Relaxed point defects in Ag2GeSe2S (Cmc21)

Each is one defect in a periodic cell, named by the atoms that it adds and removes. Nearby atoms may have rearranged, and its site needn't be the most stable one. Unless it was free, the lattice is the bulk crystal's, which may come from another functional.

One interstitial Ni atom (Ag16Ge8NiS8Se16, charge +2, atomic moments summing to 1.8 μB), relaxed in HSE06:
49
Lattice="0 7.2202 -6.5637 0 7.2202 6.5637 12.0961 0 0" pbc="T T T"
S 6.027 8.198 -4.334
Se 1.938 8.654 -4.058
Se 4.074 5.012 -4.024
Se 7.936 4.959 -3.976
Se 10.084 8.582 -3.931
Ag 10.337 5.902 -3.522
Ge 6.009 6.087 -3.418
Ge 0 9.665 -3.393
Ag 1.82 6.189 -3.172
Ag 4.296 9.708 -3.231
Ag 7.515 9.873 -3.159
S 0.07 2.622 -1.135
S 5.997 6.27 -1.072
S 0.026 9.823 -1.088
Se 10.217 5.878 -0.889
Se 1.964 12.994 -0.905
Se 4.166 2.236 -0.722
Se 8.025 9.407 -0.68
Se 2.009 5.805 -0.589
Se 4.121 9.513 -0.64
Se 10.163 12.981 -0.582
Se 8.083 2.295 -0.538
Ge 0.026 4.728 -0.273
Ge 0.075 11.929 -0.152
Ag 1.824 1.022 -0.086
Ge 6.071 1.141 -0.081
Ag 7.874 4.998 -0.08
Ge 6.045 8.369 -0.129
Ag 4.37 12.072 -0.062
Ag 10.561 1.035 0.002
Ag 10.405 8.322 -0.004
Ag 1.793 8.356 -0.027
Ag 7.706 11.883 0.015
Ag 4.407 4.689 0.069
Ni 9.413 3.302 1.339
S 11.535 4.408 2.034
S 6.091 8.195 2.224
S 0.184 11.805 2.18
Se 10.153 8.682 2.547
Se 4.058 4.993 2.625
Se 8.11 5.125 2.623
Se 1.964 8.531 2.579
Ag 1.441 6.026 3.1
Ge 6 6.107 3.107
Ge 0.053 9.7 3.08
Ag 4.302 9.722 3.236
Ag 7.812 9.713 3.365
Ag 10.542 6.329 3.5
S 6.18 6.305 5.448

One interstitial Ni atom (Ag16Ge8NiS8Se16, charge +1, atomic moments summing to 1 μB), relaxed in HSE06:
49
Lattice="0 7.2202 -6.5637 0 7.2202 6.5637 12.0961 0 0" pbc="T T T"
S 6.005 8.208 -4.318
Se 1.992 8.687 -4.051
Se 4.064 5.021 -3.998
Se 7.938 4.972 -3.97
Se 10.143 8.526 -3.941
Ag 10.367 5.897 -3.511
Ge 6.008 6.1 -3.409
Ge 0.017 9.647 -3.403
Ag 7.673 9.782 -3.252
Ag 1.812 6.241 -3.175
Ag 4.336 9.828 -3.243
S 0.117 2.612 -1.147
S 5.986 6.293 -1.063
S 0.025 9.807 -1.075
Se 10.178 5.816 -0.872
Se 1.962 12.981 -0.914
Se 4.168 2.249 -0.71
Se 8.026 9.428 -0.711
Se 4.124 9.53 -0.658
Se 8.11 2.272 -0.553
Se 1.986 5.783 -0.608
Se 10.158 12.962 -0.58
Ge 0.004 4.705 -0.241
Ge 0.074 11.913 -0.156
Ag 1.855 1.001 -0.066
Ge 6.099 1.17 -0.073
Ag 1.813 8.335 -0.052
Ge 6.052 8.398 -0.127
Ag 10.619 1.011 -0.034
Ag 7.812 4.948 -0.029
Ag 10.37 8.277 -0.045
Ag 7.688 11.898 0.021
Ag 4.365 12.083 -0.03
Ag 4.399 4.698 0.096
Ni 9.547 3.286 1.291
S 11.575 4.411 2.063
S 6.084 8.253 2.222
S 0.203 11.789 2.176
Se 10.156 8.704 2.515
Se 4.026 5.105 2.633
Se 8.027 5.078 2.627
Se 1.957 8.487 2.567
Ag 1.301 6.012 3.118
Ge 6.01 6.156 3.126
Ge 0.068 9.688 3.081
Ag 4.26 9.719 3.244
Ag 7.82 9.719 3.401
Ag 10.346 6.321 3.472
S 6.147 6.332 5.481

One interstitial Ni atom (Ag16Ge8NiS8Se16), loosely relaxed in HSE06:
49
Lattice="0 7.2202 -6.5637 0 7.2202 6.5637 12.0961 0 0" pbc="T T T"
S 5.99 8.157 -4.366
Se 7.934 4.939 -4.032
Se 4.097 4.969 -3.987
Se 10.143 8.636 -3.967
Se 1.882 8.762 -3.934
Ag 10.342 6.067 -3.742
Ge 6.03 6.07 -3.422
Ag 7.761 9.678 -3.383
Ag 1.856 6.257 -3.302
Ag 4.31 9.713 -3.255
Ge 12.009 9.787 -3.251
S 0.058 2.648 -1.182
S 5.994 6.222 -1.071
Se 9.944 5.865 -1.03
S 12.021 9.791 -0.925
Se 7.973 9.397 -0.775
Se 4.054 2.134 -0.691
Se 1.911 5.808 -0.726
Se 4.089 9.448 -0.674
Se 1.943 13.029 -0.672
Se 7.986 2.203 -0.623
Ge 11.979 4.799 -0.404
Se 10.128 13.033 -0.365
Ge 6.034 8.335 -0.168
Ge 6.029 1.092 -0.148
Ag 4.256 4.646 -0.059
Ge 0.028 11.905 -0.068
Ag 7.67 11.859 -0.058
Ag 10.462 1.203 -0.017
Ag 10.254 8.184 0.047
Ag 1.747 8.302 -0.034
Ag 4.331 11.973 -0.026
Ag 1.64 1.076 0.082
Ag 7.73 4.723 0.067
Ni 10.447 5.095 1.136
S 6.082 8.192 2.182
S 0.171 11.767 2.244
Se 4.168 4.986 2.538
S 11.946 4.67 2.592
Se 1.99 8.549 2.551
Se 10.127 8.674 2.581
Se 8.15 5.005 2.664
Ge 6.12 6.093 3.07
Ge 0.051 9.655 3.102
Ag 1.825 6.077 3.276
Ag 4.311 9.684 3.29
Ag 7.732 9.715 3.381
Ag 10.457 6.391 3.717
S 6.06 6.241 5.427

One interstitial Ni atom (Ag16Ge8NiS8Se16, charge +4, atomic moments summing to 1.8 μB), relaxed in HSE06:
49
Lattice="0 7.2202 -6.5637 0 7.2202 6.5637 12.0961 0 0" pbc="T T T"
S 5.989 8.182 -4.365
Se 4.05 4.985 -4.01
Se 7.966 4.997 -3.964
Se 1.952 8.595 -4.041
Se 10.123 8.658 -3.972
Ge 0.047 9.77 -3.469
Ag 10.349 6.011 -3.395
Ge 6.005 6.088 -3.44
Ag 1.73 6.127 -3.303
Ag 4.232 9.655 -3.191
Ag 7.397 9.829 -3.034
S 0.034 2.634 -1.136
S 5.944 6.253 -1.092
S 0.067 9.863 -1.146
Se 2.021 5.834 -0.76
Se 10.211 5.877 -0.799
Se 2 13.053 -0.774
Se 4.075 2.194 -0.736
Se 7.993 2.239 -0.674
Se 10.139 13.024 -0.719
Se 8.028 9.406 -0.608
Se 4.069 9.454 -0.635
Ge 0.052 4.738 -0.247
Ag 7.814 4.934 -0.157
Ge 0.027 11.957 -0.21
Ge 6.004 1.084 -0.122
Ge 6.041 8.329 -0.123
Ag 1.718 1.07 -0.023
Ag 10.458 1.054 -0.03
Ag 4.297 4.655 0.027
Ag 1.725 8.28 0.017
Ag 10.49 8.342 -0.029
Ag 7.772 11.922 0.028
Ag 4.341 11.953 0.006
Ni 9.004 3.096 1.325
S 12.076 4.603 2.113
S 0.054 11.805 2.132
S 6.037 8.149 2.226
Se 8.039 5.016 2.543
Se 1.979 8.619 2.545
Se 10.159 8.597 2.532
Se 4.031 4.915 2.577
Ge 5.96 6.06 3.114
Ge 0.003 9.723 3.082
Ag 1.732 6.145 3.247
Ag 7.843 9.708 3.166
Ag 10.468 6.147 3.312
Ag 4.313 9.732 3.28
S 6.095 6.224 5.446
